Relaxed surfaces of NdMoO4Br (P-1)

Miller indices refer to the conventional cell with roughly a = 7.1 Å, b = 7.5 Å, c = 11.3 Å, alpha = 106.2°, beta = 106.7°, gamma = 92.5°. A slab's termination, or an adsorbate's site, needn't be the most stable one. Unless it was free, the lattice is the bulk crystal's, which may come from another functional.

A (100) slab (8 Br, 8 Mo, 8 Nd and 32 O atoms), relaxed in r2SCAN:
56
Lattice="7.4344 0 0 -3.2134 10.8306 0 0 0 29.2412" pbc="T T F"
O 1.625 2.314 7.885
O -1.816 7.57 8.034
Br 2.006 9.126 9.269
Br 5.442 3.791 9.489
Mo 1.684 2.427 9.56
Mo -1.766 7.722 9.708
O 1.76 4.159 9.997
O -1.681 9.435 10.126
O 3.071 1.431 10.189
O 0.301 1.47 10.286
O -0.391 6.746 10.414
Nd 5.389 1.033 10.524
O 4.279 6.822 10.494
Nd 1.937 6.398 10.739
Nd 1.622 0.085 11.946
Nd 5.625 5.414 12.101
O 3.483 10.383 12.144
O 0.774 10.507 12.227
O 3.265 5.013 12.413
O 1.855 2.45 12.506
O 0.54 5.057 12.516
O 2.023 7.877 12.569
Br 5.631 2.551 12.955
Mo 2.113 9.579 12.975
Mo 1.908 4.078 13.133
Br -1.579 8.144 13.253
O 1.441 0.251 14.372
O 5.462 5.298 14.542
O 2.162 9.791 14.699
O 1.963 4.007 14.869
Br 1.769 6.944 15.988
Mo 1.496 0.18 16.108
Br 5.206 1.707 16.286
Mo 5.511 5.509 16.267
O 1.548 1.807 16.735
O -1.834 7.211 16.672
O -0.351 10.031 16.725
O 4.359 10.076 16.828
O -0.584 4.581 17.015
O 4.141 4.705 17.097
Nd 2 9.674 17.14
Nd 1.781 4.172 17.295
Nd -1.747 8.691 18.502
Nd 5.449 3.225 18.717
O 3.345 8.267 18.747
O 0.581 8.342 18.827
O 3.102 2.788 18.955
O 0.332 2.826 19.052
O 1.871 5.653 19.115
O 1.643 0.099 19.245
Mo 1.956 7.366 19.533
Mo 1.719 1.831 19.681
Br 5.395 0.467 19.752
Br 5.618 5.963 19.972
O 2.006 7.518 21.207
O 1.778 1.944 21.356

A (02-1) slab (12 Br, 12 Mo, 12 Nd and 48 O atoms), relaxed in r2SCAN:
84
Lattice="6.9749 0 0 -0.1314 20.5763 0 0 0 25.8322" pbc="T T F"
O 6.909 1.901 7.808
O 4.743 17.354 7.761
Br 0.482 5.094 8.032
O 3.705 8.087 8.061
O 5.672 13.305 8.072
O 4.11 2.054 8.72
Br 1.472 10.391 8.658
O 1.922 17.31 8.651
O 3.568 14.983 8.934
Mo 3.577 16.744 8.928
Mo 5.728 1.365 8.981
O 5.518 20.18 8.958
Nd 1.862 2.687 9.219
O 4.746 10.537 9.19
Nd 6.652 18.075 9.173
Nd 1.621 7.493 9.295
O 6.264 8.071 9.423
Mo 4.65 8.786 9.353
Nd 3.52 12.603 9.352
Mo 6.557 13.942 9.426
O 6.549 15.71 9.419
O 1.247 13.376 9.476
Br 1.812 20.311 9.481
Br 3.557 5.131 9.856
O 4.334 17.406 10.42
O 6.529 2.035 10.456
O 3.534 8.335 10.717
O 5.488 13.276 10.737
O 6.817 18.324 11.497
O 2.005 2.862 11.554
O 1.104 7.035 11.558
O 3.143 11.949 11.589
Br 3.15 15.031 12.551
Br 4.534 20.547 12.557
O 0.136 4.562 12.691
Nd 6.756 2.171 12.828
O 5.438 6.816 12.786
O 0.51 12.217 12.827
Nd 4.66 17.58 12.769
O 1.083 0.151 12.86
Mo 0.118 6.304 12.868
Mo 2.076 11.471 12.943
Mo 0.778 18.992 12.889
O 4.523 3.071 13.046
Mo 2.868 3.583 12.964
Nd 3.205 7.716 13.004
O 1.903 9.737 12.972
O 2.345 18.246 13.005
O 2.85 5.325 13.141
Nd 5.169 12.884 13.063
Br 5.295 9.917 13.275
Br 6.679 15.432 13.281
O 6.686 18.514 14.244
O 1.882 2.853 14.274
O 0.98 7.025 14.279
O 3.012 12.14 14.335
O 6.427 1.553 15.116
O 4.341 17.188 15.095
O 3.432 7.852 15.377
O 5.495 13.058 15.412
Br 6.404 4.756 15.976
O 3.696 1.816 16.409
Br 1.043 10.153 16.352
O 3.28 14.753 16.414
Mo 3.272 16.521 16.406
O 1.608 17.088 16.356
Mo 5.31 1.101 16.479
Nd 1.365 2.394 16.537
Nd 6.309 17.861 16.48
Nd 1.124 7.2 16.613
O 5.084 19.926 16.642
Nd 3.178 12.388 16.659
Mo 4.233 8.522 16.851
O 4.311 10.283 16.875
Mo 6.253 13.72 16.904
O 6.261 15.48 16.898
O 5.851 7.833 17.112
O 0.933 13.154 17.181
Br 1.383 20.073 17.174
O 6.256 1.8 17.771
Br 2.504 4.793 17.8
O 4.158 17.159 17.76
O 3.051 7.986 18.024
O 5.086 13.109 18.071

A (01-1) slab (8 Br, 8 Mo, 8 Nd and 32 O atoms), relaxed in r2SCAN:
56
Lattice="6.9749 0 0 3.567 11.0632 0 0 0 29.8322" pbc="T T F"
Br 8.424 4.528 7.078
O 3.618 7.501 7.869
Nd 8.448 6.578 8.854
O 6.152 6.922 9.106
Br 8.352 9.535 9.101
Mo 4.548 7.626 9.324
O 2.023 1.182 9.625
O 4.65 9.3 9.855
O 3.43 6.64 10.376
Nd 6.839 0.141 10.588
O 8.029 5.21 10.764
O 4.579 0.895 11.002
Mo 2.9 1.405 11.107
O 6.993 2.478 11.112
O 2.858 3.104 11.618
Mo 7.018 4.102 11.754
O 5.364 4.637 11.85
O 1.858 0.348 12.155
Nd 3.119 5.347 12.362
O 10.028 9.884 12.503
O 8.81 7.292 13.018
O 7.851 4.239 13.331
Br 5.225 7.392 13.289
Mo 8.986 8.928 13.606
O 7.416 9.655 13.796
Nd 5.104 10.231 14.18
Br 6.553 1.361 14.589
O 3.307 4.851 14.705
O 2.956 9.047 15.128
Br 3.117 1.474 15.243
Nd 8.133 3.667 15.652
O 5.821 4.243 16.036
Mo 4.251 4.97 16.226
Br 8.012 6.506 16.543
O 5.386 9.659 16.501
O 4.428 6.606 16.815
O 3.209 4.014 17.33
Nd 3.143 8.551 17.471
O 0.838 2.487 17.677
O 7.873 9.261 17.982
Mo 6.219 9.796 18.078
O 10.379 10.794 18.214
O 2.677 0.356 18.721
Mo 6.77 1.43 18.725
O 5.091 1.94 18.83
O 5.208 8.688 19.068
Nd 2.831 2.694 19.244
O 2.833 7.258 19.456
O 1.613 4.598 19.977
O 0.673 1.653 20.207
Mo 8.689 6.272 20.508
Br 4.885 4.363 20.731
O 7.085 6.976 20.726
Nd 4.79 7.32 20.978
O 2.645 6.397 21.964
Br 4.814 9.37 22.754

A (010) slab (8 Br, 8 Mo, 8 Nd and 32 O atoms), relaxed in r2SCAN:
56
Lattice="6.9749 0 0 3.2765 10.8116 0 0 0 30.117" pbc="T T F"
Br 8.719 7.577 7.409
O 6.725 4.402 7.956
O 4.034 4.917 8.929
Nd 1.734 5.405 9.057
Mo 5.626 4.249 9.301
O 7.95 10.333 9.534
O 5.507 2.555 9.762
Br 1.863 2.586 9.986
O 5.088 10.346 10.33
Nd 6.626 0.598 10.508
O 6.568 5.29 10.457
Mo 6.766 10.048 10.803
O 2.177 6.607 11.023
O 6.884 8.378 11.386
O 9.67 9.382 11.73
O 4.084 0.381 12.035
Mo 2.751 7.719 12.273
O 6.7 1.648 12.608
Nd 6.557 6.358 12.595
O 4.402 7.349 12.684
Br 4.422 4.154 12.899
O 7.818 4.363 13.111
O 8.587 7.393 13.635
Mo 7.621 2.738 13.716
Nd 4.52 1.39 14.11
O 2.21 2.075 14.108
Br 6.283 9.715 14.863
O 6.264 6.451 14.991
O 6.523 2.74 15.126
Br 9.781 10.288 15.254
O 3.603 7.115 16.009
Nd 8.268 7.8 16.007
Mo 5.166 6.452 16.401
O 4.201 1.798 16.482
O 4.969 4.828 17.006
Br 8.366 5.037 17.218
O 1.411 1.842 17.433
Nd 6.23 2.833 17.522
O 6.087 7.543 17.509
Mo 3.062 1.472 17.844
O 8.703 8.81 18.082
O 6.394 10.62 18.387
O 5.903 0.812 18.731
O 3.636 2.584 19.094
Mo 9.298 9.954 19.314
Nd 6.162 8.593 19.609
O 6.22 3.901 19.66
O 4.001 9.657 19.787
Br 3.949 6.604 20.131
O 7.281 6.636 20.355
O 8.114 9.669 20.583
Mo 7.161 4.941 20.816
Nd 4.079 3.786 21.06
O 1.779 4.273 21.188
O 6.063 4.789 22.161
Br 4.068 1.614 22.708
